Relaxed crystal structures

MgTa2N4 (Cmcm), relaxed in HSE06:
{"group": "Cmcm", "cell": {"a": 3.013, "b": 9.877, "c": 10.391}, "sites": [["Mg", "4c", 0, 0.1118, 0.25], ["Ta", "8f", 0, 0.3679, 0.0809], ["N", "4a", 0, 0, 0], ["N", "4c", 0, 0.4577, 0.25], ["N", "8f", 0, 0.2629, 0.6138]]}
